Relaxed structures from a DFT study of these cases:
- rutile TiO2 with 1 Zn for Ti and 2 Ta for Ti in 8 formula units; lowest arrangement found, stress-free
- anatase TiO2 with 1 Zn for Ti and 2 Ta for Ti in 8 formula units; lowest arrangement found, stress-free
- α-PbO2-type TiO2 with 1 Zn for Ti and 2 Ta for Ti in 8 formula units; lowest arrangement found, stress-free

They can include metastable forms, forms that only their symmetry keeps from distorting, and reference structures, such as a clean host or a free molecule. Many lattices were held, and may come from another functional. Learned potentials proposed many of the starting structures, and made any amorphous part.

A crystal, started in the rutile structure (16 O, 2 Ta, 5 Ti and 1 Zn atoms), loosely relaxed in PBEsol with the lattice free:
24
Lattice="4.6624 4.6627 0.005 4.6439 -4.6442 -0.0001 -4.6563 -0.0125 -5.9786" pbc="T T T"
O -1.43 -1.425 -5.972
O 3.188 -1.445 -5.97
O 1.396 1.403 -5.972
Ti -0.034 0.043 -5.901
Ti 2.264 -2.328 -4.596
O 0.888 -0.907 -4.504
O -0.918 0.899 -4.499
O 3.685 0.966 -4.406
O 0.963 3.689 -4.397
Ti 2.37 2.38 -4.348
O 1.391 -3.245 -3.015
O 3.224 -1.412 -3.011
Ti 0.069 0.049 -2.957
Ta 4.619 -0.004 -3.036
O 1.419 1.417 -2.972
O 3.239 3.237 -2.955
O 3.697 -3.711 -1.63
O 0.936 -0.948 -1.628
O 5.554 -0.904 -1.472
O 3.741 0.907 -1.463
Ta 2.31 -2.348 -1.446
Ti 2.319 2.388 -1.425
O 6.084 -3.193 -0.004
Zn -0.003 -0.01 -0.035

A crystal, started in the rutile structure (Ta2Ti5ZnO16), loosely relaxed in PBEsol with the lattice free:
{"group": "Cm", "cell": {"a": 13.635, "b": 6.572, "c": 6.589, "beta": 118.76}, "sites": [["O", "2a", 0.0112, 0, 0.3023], ["O", "2a", 0.0123, 0, 0.7168], ["O", "2a", 0.2445, 0.5, 0.0419], ["O", "2a", 0.2447, 0.5, 0.4462], ["O", "2a", 0.2525, 0, 0.558], ["O", "2a", 0.2548, 0, 0.9508], ["O", "2a", 0.499, 0, 0.1959], ["O", "2a", 0.4998, 0, 0.8029], ["O", "4b", 0.125, 0.3026, 0.624], ["O", "4b", 0.1285, 0.1959, 0.1274], ["O", "4b", 0.3759, 0.1888, 0.3765], ["O", "4b", 0.3779, 0.3047, 0.8755], ["Ta", "2a", 0.1232, 0.5, 0.1257], ["Ta", "2a", 0.249, 0.5, 0.7499], ["Ti", "2a", 0.0045, 0, 0.9919], ["Ti", "2a", 0.1156, 0, 0.6023], ["Ti", "2a", 0.2569, 0, 0.2495], ["Ti", "2a", 0.3653, 0, 0.864], ["Ti", "2a", 0.4921, 0, 0.4942], ["Zn", "2a", 0.3798, 0.5, 0.3777]]}

A crystal, started in the rutile structure (Ta2Ti5ZnO16), loosely relaxed in PBEsol with the lattice free:
{"group": "Cm", "cell": {"a": 13.64, "b": 6.567, "c": 6.579, "beta": 118.73}, "sites": [["O", "2a", 0.0053, 0.5, 0.7931], ["O", "2a", 0.0059, 0.5, 0.2062], ["O", "2a", 0.2365, 0, 0.5232], ["O", "2a", 0.2367, 0, 0.9408], ["O", "2a", 0.2464, 0.5, 0.0473], ["O", "2a", 0.248, 0.5, 0.4397], ["O", "2a", 0.4924, 0.5, 0.6828], ["O", "2a", 0.4927, 0.5, 0.2937], ["O", "4b", 0.1189, 0.1975, 0.1139], ["O", "4b", 0.1215, 0.3042, 0.6164], ["O", "4b", 0.3675, 0.3085, 0.8635], ["O", "4b", 0.3708, 0.1938, 0.365], ["Ta", "2a", 0.1251, 0, 0.6224], ["Ta", "2a", 0.4951, 0.5, 0.9918], ["Ti", "2a", 0.1103, 0.5, 0.0951], ["Ti", "2a", 0.2485, 0.5, 0.7387], ["Ti", "2a", 0.2524, 0, 0.249], ["Ti", "2a", 0.3582, 0.5, 0.3536], ["Ti", "2a", 0.496, 0, 0.4812], ["Zn", "2a", 0.373, 0, 0.8665]]}

A crystal, started in the rutile structure (Ta2Ti5ZnO16), loosely relaxed in PBEsol with the lattice free:
{"group": "Imm2", "cell": {"a": 6.566, "b": 6.576, "c": 11.957}, "sites": [["O", "4c", 0.1944, 0, 0.9973], ["O", "4c", 0.1948, 0, 0.242], ["O", "4c", 0.2066, 0, 0.4877], ["O", "4c", 0.2081, 0, 0.7574], ["O", "4d", 0, 0.3031, 0.3716], ["O", "4d", 0, 0.3055, 0.8685], ["O", "4d", 0, 0.3057, 0.1197], ["O", "4d", 0, 0.3074, 0.6225], ["Ta", "2a", 0, 0, 0.3737], ["Ta", "2b", 0, 0.5, 0.501], ["Ti", "2a", 0, 0, 0.1165], ["Ti", "2a", 0, 0, 0.8598], ["Ti", "2b", 0, 0.5, 0.2366], ["Ti", "2b", 0, 0.5, 0.748], ["Ti", "2b", 0, 0.5, 0.992], ["Zn", "2a", 0, 0, 0.6247]]}

A crystal, started in the rutile structure (Ta2Ti5ZnO16), relaxed in PBEsol with the lattice free:
{"group": "Imm2", "cell": {"a": 6.592, "b": 11.933, "c": 6.563}, "sites": [["O", "2a", 0, 0, 0.1982], ["O", "2a", 0, 0, 0.8111], ["O", "2b", 0, 0.5, 0.1945], ["O", "2b", 0, 0.5, 0.8165], ["O", "4d", 0, 0.2512, 0.8091], ["O", "4d", 0, 0.2521, 0.1999], ["O", "8e", 0.1948, 0.1223, 0.5043], ["O", "8e", 0.2084, 0.367, 0.5063], ["Ta", "4d", 0, 0.2547, 0.501], ["Ti", "2a", 0, 0, 0.4884], ["Ti", "4d", 0, 0.1236, 0.9949], ["Ti", "4d", 0, 0.3812, 0.0056], ["Zn", "2b", 0, 0.5, 0.5065]]}

A crystal, started in the rutile structure (Ta2Ti5ZnO16), relaxed in r2SCAN+rVV10 with the lattice free:
{"group": "Imm2", "cell": {"a": 6.576, "b": 11.974, "c": 6.545}, "sites": [["O", "2a", 0, 0, 0.1983], ["O", "2a", 0, 0, 0.8098], ["O", "2b", 0, 0.5, 0.1938], ["O", "2b", 0, 0.5, 0.8155], ["O", "4d", 0, 0.2512, 0.8084], ["O", "4d", 0, 0.2517, 0.1995], ["O", "8e", 0.1949, 0.1225, 0.5038], ["O", "8e", 0.2078, 0.3671, 0.505], ["Ta", "4d", 0, 0.2549, 0.502], ["Ti", "2a", 0, 0, 0.4947], ["Ti", "4d", 0, 0.1235, 0.9984], ["Ti", "4d", 0, 0.3814, 0.0047], ["Zn", "2b", 0, 0.5, 0.5053]]}

A crystal, started in the rutile structure (Ta2Ti5ZnO16), relaxed in LDA with the lattice free:
{"group": "Immm", "cell": {"a": 6.496, "b": 6.541, "c": 11.846}, "sites": [["O", "4e", 0.1902, 0.5, 0.5], ["O", "4f", 0.1949, 0.5, 0], ["O", "8l", 0, 0.1955, 0.3778], ["O", "8l", 0, 0.2085, 0.1321], ["O", "8m", 0.1949, 0.5, 0.2514], ["Ta", "4i", 0, 0, 0.2451], ["Ti", "2c", 0, 0, 0.5], ["Ti", "4j", 0, 0.5, 0.1231], ["Ti", "4j", 0, 0.5, 0.381], ["Zn", "2a", 0, 0, 0]]}

A crystal, started in the columbite structure (16 O, 2 Ta, 5 Ti and 1 Zn atoms), loosely relaxed in PBEsol with the lattice free:
24
Lattice="0.0055 0.0022 4.9438 4.6039 5.5768 0.0075 -4.6084 5.5805 -0.0026" pbc="T T T"
O -1.229 2.121 0.407
O -1.029 4.931 0.402
O -1.239 7.703 0.395
O 3.51 4.934 0.505
Ta 0.079 0.896 1.194
Ti -2.305 3.802 1.198
Ti 2.33 3.784 1.276
Ti -0.088 6.515 1.251
O -3.497 4.928 1.981
O 1.248 2.123 2.086
O 1.038 4.92 2.098
O 1.22 7.704 2.068
O -1.332 8.971 2.836
O -1.242 3.454 2.872
O -1.04 6.242 2.867
O 3.547 6.288 2.876
Ti 0.042 4.566 3.704
Ta 2.252 7.428 3.704
Ti -2.214 7.484 3.679
Zn -0.006 10.147 3.71
O -3.487 6.327 4.533
O 1.247 3.473 4.552
O 1.034 6.218 4.558
O 1.343 8.987 4.592

A crystal, started in the columbite structure (16 O, 2 Ta, 5 Ti and 1 Zn atoms), loosely relaxed in PBEsol with the lattice free:
24
Lattice="-0.0127 -0.0006 4.9309 4.5959 5.5734 -0.0125 -4.6239 5.5965 0.0109" pbc="T T T"
O -1.265 2.15 0.397
O -1.073 4.944 0.396
O 3.531 4.909 0.37
O -1.259 7.759 0.445
Ti 0.029 0.975 1.19
Ta 2.296 3.727 1.239
Ti -2.346 3.787 1.24
Ta -0.03 6.578 1.247
O 1.2 2.153 1.949
O -3.553 4.936 2.084
O 1.034 4.936 2.068
O 1.259 7.746 2.069
O -1.006 6.185 2.846
O 3.526 6.263 2.847
O -1.229 9.129 2.842
O -1.28 3.453 2.865
Ti -0.081 4.601 3.696
Zn -2.386 7.369 3.674
Ti 2.371 7.378 3.712
Ti 0.044 10.237 3.722
O 1.177 3.538 4.522
O 1.055 6.259 4.53
O -3.677 6.192 4.576
O 1.232 9.045 4.551

A crystal, started in the columbite structure (16 O, 2 Ta, 5 Ti and 1 Zn atoms), loosely relaxed in PBEsol with the lattice free:
24
Lattice="-0.003 -0.0026 4.9396 4.5985 5.5704 -0.0056 -4.605 5.5758 -0.0002" pbc="T T T"
O -1.198 2.129 0.386
O 3.605 4.934 0.359
O -1.22 7.689 0.389
O -1.081 4.947 0.496
Ti 0.081 0.976 1.197
Ta 2.292 3.783 1.198
Ti -0.052 6.486 1.248
Ti -2.219 3.791 1.252
O 1.094 4.962 2.005
O 1.224 7.675 2.046
O 1.275 2.136 2.059
O -3.543 4.934 2.057
O -1.316 3.395 2.82
O 3.595 6.209 2.827
O -1.079 6.318 2.841
O -1.201 9.03 2.864
Zn -0.024 4.612 3.714
Ti -2.272 7.382 3.727
Ta 2.304 7.385 3.653
Ti 0.078 10.16 3.655
O 1.337 3.376 4.538
O -3.532 6.22 4.532
O 1.272 9.025 4.508
O 1.077 6.279 4.579

A crystal, started in the columbite structure (Ta2Ti5ZnO16), loosely relaxed in PBEsol with the lattice free:
{"group": "C2", "cell": {"a": 9.215, "b": 11.149, "c": 4.942, "beta": 90.68}, "sites": [["O", "4c", 0.1112, 0.5576, 0.3317], ["O", "4c", 0.1153, 0.4411, 0.8322], ["O", "4c", 0.1185, 0.0586, 0.3477], ["O", "4c", 0.1193, 0.934, 0.8312], ["O", "4c", 0.1338, 0.8099, 0.3315], ["O", "4c", 0.1342, 0.69, 0.8334], ["O", "4c", 0.1361, 0.3075, 0.3244], ["O", "4c", 0.1456, 0.1965, 0.8171], ["Ta", "2b", 0, 0.4118, 0.5], ["Ta", "2b", 0, 0.9204, 0.5], ["Ti", "2a", 0, 0.5931, 0], ["Ti", "4c", 0.2461, 0.1622, 0.5067], ["Ti", "4c", 0.2476, 0.8308, 0.0079], ["Zn", "2a", 0, 0.0948, 0]]}

A crystal, started in the columbite structure (Ta2Ti5ZnO16), loosely relaxed in PBEsol with the lattice free:
{"group": "C2", "cell": {"a": 9.204, "b": 11.152, "c": 4.934, "beta": 90.15}, "sites": [["O", "4c", 0.1117, 0.9414, 0.8298], ["O", "4c", 0.1131, 0.0564, 0.327], ["O", "4c", 0.1162, 0.4442, 0.8455], ["O", "4c", 0.1191, 0.5652, 0.3232], ["O", "4c", 0.1329, 0.8087, 0.334], ["O", "4c", 0.1339, 0.6882, 0.8312], ["O", "4c", 0.1353, 0.19, 0.8293], ["O", "4c", 0.1434, 0.3013, 0.3288], ["Ta", "4c", 0.245, 0.3357, 0.004], ["Ti", "2a", 0, 0.0885, 0], ["Ti", "2a", 0, 0.5845, 0], ["Ti", "2b", 0, 0.9117, 0.5], ["Ti", "4c", 0.2484, 0.6577, 0.5078], ["Zn", "2b", 0, 0.414, 0.5]]}

A crystal, started in the columbite structure (Ta2Ti5ZnO16), relaxed in PBEsol with the lattice free:
{"group": "C2", "cell": {"a": 9.213, "b": 11.153, "c": 4.94, "beta": 90.56}, "sites": [["O", "4c", 0.1117, 0.4389, 0.3305], ["O", "4c", 0.1141, 0.5554, 0.8325], ["O", "4c", 0.1176, 0.0558, 0.8495], ["O", "4c", 0.1201, 0.931, 0.3303], ["O", "4c", 0.1335, 0.3063, 0.8291], ["O", "4c", 0.1348, 0.8077, 0.8262], ["O", "4c", 0.1366, 0.689, 0.3283], ["O", "4c", 0.1443, 0.1941, 0.3243], ["Ta", "2a", 0, 0.9152, 0], ["Ta", "2b", 0, 0.5872, 0.5], ["Ti", "2a", 0, 0.4061, 0], ["Ti", "4c", 0.24, 0.1622, 0.0105], ["Ti", "4c", 0.2455, 0.3319, 0.4972], ["Zn", "2b", 0, 0.0889, 0.5]]}

A crystal, started in the columbite structure (Ta2Ti5ZnO16), loosely relaxed in r2SCAN+rVV10 with the lattice free:
{"group": "C2", "cell": {"a": 9.201, "b": 11.147, "c": 4.943, "beta": 90.57}, "sites": [["O", "4c", 0.1122, 0.4394, 0.3301], ["O", "4c", 0.1142, 0.5551, 0.8317], ["O", "4c", 0.1181, 0.0551, 0.8489], ["O", "4c", 0.1202, 0.9318, 0.3301], ["O", "4c", 0.1332, 0.306, 0.8287], ["O", "4c", 0.1341, 0.8072, 0.8257], ["O", "4c", 0.1363, 0.6893, 0.3282], ["O", "4c", 0.1437, 0.1946, 0.3233], ["Ta", "2a", 0, 0.9149, 0], ["Ta", "2b", 0, 0.5875, 0.5], ["Ti", "2a", 0, 0.4062, 0], ["Ti", "4c", 0.2396, 0.1619, 0.0106], ["Ti", "4c", 0.2458, 0.3321, 0.4975], ["Zn", "2b", 0, 0.0887, 0.5]]}

A crystal, started in the columbite structure (Ta2Ti5ZnO16), loosely relaxed in LDA with the lattice free:
{"group": "C2", "cell": {"a": 9.141, "b": 11.043, "c": 4.903, "beta": 90.6}, "sites": [["O", "4c", 0.1116, 0.4394, 0.3308], ["O", "4c", 0.1143, 0.5551, 0.8335], ["O", "4c", 0.1174, 0.0556, 0.848], ["O", "4c", 0.1202, 0.9317, 0.3311], ["O", "4c", 0.1336, 0.3063, 0.8299], ["O", "4c", 0.1352, 0.8066, 0.8252], ["O", "4c", 0.1372, 0.6896, 0.3269], ["O", "4c", 0.1431, 0.1939, 0.3256], ["Ta", "2a", 0, 0.9148, 0], ["Ta", "2b", 0, 0.5876, 0.5], ["Ti", "2a", 0, 0.4071, 0], ["Ti", "4c", 0.2395, 0.1626, 0.0107], ["Ti", "4c", 0.245, 0.3314, 0.4979], ["Zn", "2b", 0, 0.0879, 0.5]]}
